Relaxed structures: Fm-3m NaBr(100) on Imm2 SrSi6N8(100)

5 cells of NaBr(100) on 2 of SrSi6N8(100), with [031] along [010]; the film is strained by +3.2% and −0.5% in the plane and −0.3% along its normal. The learned potential PET-MAD placed the film on the substrate, for up to three pairs of terminations. DFT then relaxed up to 6 Å on each side of the interface, with the rest of the substrate held and the rest of the film rigid, and the same atoms of each slab alone.

The interface (35 Br, 80 N, 35 Na, 60 Si and 10 Sr atoms), relaxed in r2SCAN+rVV10:
220
Lattice="0 9.2684 0 -9.6134 0 0 0 0 53.76" pbc="T T F"
N -9.262 4.637 6.789
N -4.455 4.637 6.789
N -6.465 2.546 7.608
N -1.658 2.546 7.608
Si -5.025 3.321 7.582
Si -0.218 3.321 7.582
Si -5.03 5.946 7.588
Si -0.223 5.946 7.588
N -6.464 6.727 7.608
N -1.658 6.727 7.608
Si -7.24 3.364 8.884
Si -2.433 3.364 8.884
Si -7.24 5.908 8.884
Si -2.434 5.908 8.884
N -8.914 2.849 8.97
N -4.107 2.849 8.97
N -8.914 6.42 8.974
N -4.107 6.42 8.974
Sr -4.868 9.264 9.247
Sr -0.062 9.264 9.247
N -6.558 2.812 10.428
N -1.751 2.812 10.428
N -6.556 6.452 10.43
N -1.75 6.452 10.43
Si -4.85 3.138 10.576
Si -0.044 3.138 10.576
Si -4.848 6.125 10.578
Si -0.042 6.125 10.578
N -6.997 9.266 10.608
N -2.191 9.266 10.608
N -9.308 4.631 11.232
N -4.501 4.631 11.232
Si -7.262 1.507 11.324
Si -2.456 1.507 11.324
Si -7.262 7.758 11.324
Si -2.455 7.758 11.324
N -8.972 1.814 11.48
N -4.166 1.814 11.48
N -8.972 7.451 11.483
N -4.166 7.451 11.483
Si -4.898 1.177 12.918
Si -0.091 1.177 12.918
N -6.56 1.702 12.918
N -1.753 1.702 12.918
Sr -7.21 4.634 12.918
Sr -2.404 4.634 12.918
N -6.56 7.567 12.918
N -1.753 7.567 12.918
Si -4.898 8.091 12.918
Si -0.091 8.091 12.918
N -8.967 1.829 14.349
N -4.16 1.829 14.349
N -8.967 7.439 14.349
N -4.16 7.439 14.349
Si -7.264 1.487 14.518
Si -2.457 1.487 14.518
Si -7.264 7.781 14.518
Si -2.457 7.781 14.518
N -9.346 4.634 14.556
N -4.539 4.634 14.556
N -6.942 0 15.212
N -2.136 0 15.212
Si -4.861 3.147 15.25
Si -0.054 3.147 15.25
Si -4.861 6.121 15.25
Si -0.054 6.121 15.25
N -6.564 2.805 15.418
N -1.757 2.805 15.418
N -6.564 6.463 15.418
N -1.757 6.463 15.418
Sr -4.807 0 16.85
Sr 0 0 16.85
N -8.963 2.933 16.85
N -4.156 2.933 16.85
Si -7.301 3.457 16.85
Si -2.495 3.457 16.85
Si -7.301 5.812 16.85
Si -2.495 5.812 16.85
N -8.963 6.336 16.85
N -4.156 6.336 16.85
N -6.564 2.805 18.281
N -1.757 2.805 18.281
N -6.564 6.463 18.281
N -1.757 6.463 18.281
Si -4.861 3.147 18.45
Si -0.054 3.147 18.45
Si -4.861 6.121 18.45
Si -0.054 6.121 18.45
N -6.942 0 18.487
N -2.136 0 18.487
N -9.346 4.634 19.144
N -4.539 4.634 19.144
Si -7.264 1.487 19.181
Si -2.457 1.487 19.181
Si -7.264 7.781 19.181
Si -2.457 7.781 19.181
N -8.967 1.829 19.35
N -4.16 1.829 19.35
N -8.967 7.439 19.35
N -4.16 7.439 19.35
Si -4.898 1.177 20.781
Si -0.091 1.177 20.781
N -6.56 1.702 20.781
N -1.753 1.702 20.781
Sr -7.21 4.634 20.781
Sr -2.404 4.634 20.781
N -6.56 7.567 20.781
N -1.753 7.567 20.781
Si -4.898 8.091 20.781
Si -0.091 8.091 20.781
N -8.981 1.837 22.212
N -4.172 1.839 22.194
N -8.967 7.48 22.245
N -4.157 7.481 22.227
Si -7.268 1.534 22.375
Si -2.459 1.54 22.377
N -4.542 4.67 22.396
Si -7.254 7.78 22.395
Si -2.44 7.794 22.393
N -9.291 4.678 22.477
N -6.987 0.029 23.098
N -2.169 0.038 23.104
Si -4.886 3.178 23.076
Si -0.047 3.18 23.123
Si -4.859 6.146 23.11
N -6.592 2.869 23.229
N -1.761 2.885 23.204
Si -0.021 6.153 23.182
N -6.557 6.492 23.321
N -1.72 6.515 23.305
Sr -9.536 0.06 24.415
Sr -4.8 0.058 24.443
N -4.143 2.888 24.623
N -8.955 2.872 24.714
Si -2.496 3.478 24.704
N -4.106 6.396 24.704
Si -7.276 3.39 24.798
Si -7.253 5.866 24.848
Si -2.43 5.878 24.785
N -8.922 6.397 24.816
N -6.504 2.525 26.025
N -1.82 2.758 26.037
Si -4.986 5.813 26.052
Si -4.942 3.058 26.152
Si -0.234 3.141 26.199
N -6.437 6.568 26.177
N -1.716 6.564 26.166
Si -0.147 6.005 26.325
N -4.488 4.494 26.868
N -9.418 4.526 27.019
Br -4.11 1.129 27.456
Br -9.384 1.264 27.602
Na -2.417 4.584 27.784
Na -1.999 8.346 27.762
Na -6.77 1.611 28.165
Br -8.957 7.301 28.238
Na -6.246 6.305 28.636
Na -9.064 4.532 29.321
Br -3.575 6.784 29.33
Br -6.5 3.807 29.701
Br -0.283 5.032 32.022
Na -3.257 6.046 32.139
Br -7.971 1.31 32.227
Br -6.158 6.985 32.224
Na -5.014 0.448 32.327
Br -3.945 3.181 32.339
Na -8.967 7.858 32.339
Br -2.139 8.795 32.28
Na -1.188 2.235 32.395
Na -6.841 4.089 32.397
Br -5.054 0.429 35.219
Na -7.938 1.356 35.219
Br -1.209 2.283 35.219
Na -4.093 3.209 35.219
Br -6.977 4.136 35.219
Na -0.247 5.063 35.219
Br -3.131 5.99 35.219
Na -6.016 6.917 35.219
Br -8.899 7.844 35.219
Na -2.17 8.771 35.219
Na -5.054 0.429 38.156
Br -7.938 1.356 38.156
Na -1.209 2.283 38.156
Br -4.093 3.209 38.156
Na -6.977 4.136 38.156
Br -0.247 5.063 38.156
Na -3.131 5.99 38.156
Br -6.016 6.917 38.156
Na -8.899 7.844 38.156
Br -2.17 8.771 38.156
Br -5.054 0.429 41.092
Na -7.938 1.356 41.092
Br -1.209 2.283 41.092
Na -4.093 3.209 41.092
Br -6.977 4.136 41.092
Na -0.247 5.063 41.092
Br -3.131 5.99 41.092
Na -6.016 6.917 41.092
Br -8.899 7.844 41.092
Na -2.17 8.771 41.092
Na -5.04 0.432 44.05
Br -7.937 1.354 44.014
Na -1.195 2.286 44.05
Br -4.092 3.208 44.014
Na -6.963 4.139 44.05
Br -0.247 5.062 44.014
Na -3.118 5.993 44.05
Br -6.015 6.915 44.014
Na -8.886 7.847 44.05
Br -2.169 8.769 44.014
Na -7.93 1.353 46.9
Na -4.085 3.207 46.9
Na -0.24 5.061 46.9
Na -6.008 6.914 46.9
Na -2.162 8.768 46.9
Br -5.049 0.424 47.026
Br -1.203 2.278 47.026
Br -6.971 4.131 47.026
Br -3.126 5.985 47.026
Br -8.894 7.839 47.026

The strained slab of Fm-3m NaBr(100) alone (35 Br and 35 Na atoms), relaxed in r2SCAN+rVV10:
70
Lattice="0 9.2684 0 -9.6134 0 0 0 0 32" pbc="T T F"
Br -5.053 0.46 7.132
Br -1.21 2.319 7.133
Br -6.973 4.166 7.134
Br -3.13 6.025 7.146
Br -8.899 7.876 7.131
Na -7.936 1.389 7.259
Na -4.089 3.244 7.262
Na -0.243 5.097 7.259
Na -6.012 6.951 7.261
Na -2.167 8.808 7.259
Na -5.055 0.465 10.1
Br -7.944 1.394 10.139
Na -1.207 2.321 10.1
Br -4.095 3.243 10.141
Na -6.974 4.173 10.102
Br -0.249 5.102 10.14
Na -3.128 6.034 10.095
Br -6.019 6.953 10.141
Na -8.901 7.881 10.099
Br -2.173 8.809 10.14
Br -5.06 0.469 13.062
Na -7.944 1.396 13.062
Br -1.214 2.323 13.062
Na -4.098 3.25 13.062
Br -6.982 4.176 13.062
Na -0.253 5.103 13.062
Br -3.137 6.03 13.062
Na -6.021 6.957 13.062
Br -8.905 7.884 13.062
Na -2.176 8.811 13.062
Na -5.06 0.469 15.999
Br -7.944 1.396 15.999
Na -1.214 2.323 15.999
Br -4.098 3.25 15.999
Na -6.982 4.176 15.999
Br -0.253 5.103 15.999
Na -3.137 6.03 15.999
Br -6.021 6.957 15.999
Na -8.905 7.884 15.999
Br -2.176 8.811 15.999
Br -5.06 0.469 18.935
Na -7.944 1.396 18.935
Br -1.214 2.323 18.935
Na -4.098 3.25 18.935
Br -6.982 4.176 18.935
Na -0.253 5.103 18.935
Br -3.137 6.03 18.935
Na -6.021 6.957 18.935
Br -8.905 7.884 18.935
Na -2.176 8.811 18.935
Na -5.046 0.472 21.893
Br -7.943 1.394 21.857
Na -1.2 2.326 21.893
Br -4.098 3.248 21.857
Na -6.968 4.18 21.893
Br -0.252 5.102 21.857
Na -3.123 6.033 21.893
Br -6.02 6.955 21.857
Na -8.891 7.887 21.893
Br -2.175 8.809 21.857
Na -7.936 1.393 24.743
Na -4.09 3.247 24.743
Na -0.245 5.101 24.743
Na -6.013 6.955 24.743
Na -2.168 8.808 24.743
Br -5.054 0.464 24.869
Br -1.209 2.318 24.869
Br -6.977 4.172 24.869
Br -3.131 6.025 24.869
Br -8.899 7.879 24.869
